Relaxed crystal structures

Cd5In2Se8 (I-4m2), relaxed in r2SCAN+rVV10:
{"group": "I-4m2", "cell": {"a": 8.489, "c": 11.838}, "sites": [["Cd", "2a", 0, 0, 0], ["Cd", "8h", 0.2332, 0.7332, 0.25], ["In", "4f", 0, 0.5, 0.0082], ["Se", "8i", 0.2309, 0, 0.6083], ["Se", "8i", 0.2538, 0, 0.1282]]}

Cd5Se4S (Cmc21), relaxed in r2SCAN+rVV10:
{"group": "Cmc2_1", "cell": {"a": 21.416, "b": 7.409, "c": 6.978}, "sites": [["Cd", "4a", 0, 0.3446, 0.008], ["Cd", "8b", 0.2, 0.3307, -0.0093], ["Cd", "8b", 0.4041, 0.3304, 0.9915], ["S", "4a", 0, 0.3372, 0.3723], ["Se", "8b", 0.1982, 0.3322, 0.3693], ["Se", "8b", 0.4024, 0.3319, 0.3708]]}

CdS (F-43m), relaxed in r2SCANh:
{"group": "F-43m", "cell": {"a": 5.871}, "sites": [["Cd", "4a", 0, 0, 0], ["S", "4c", 0.25, 0.25, 0.25]]}
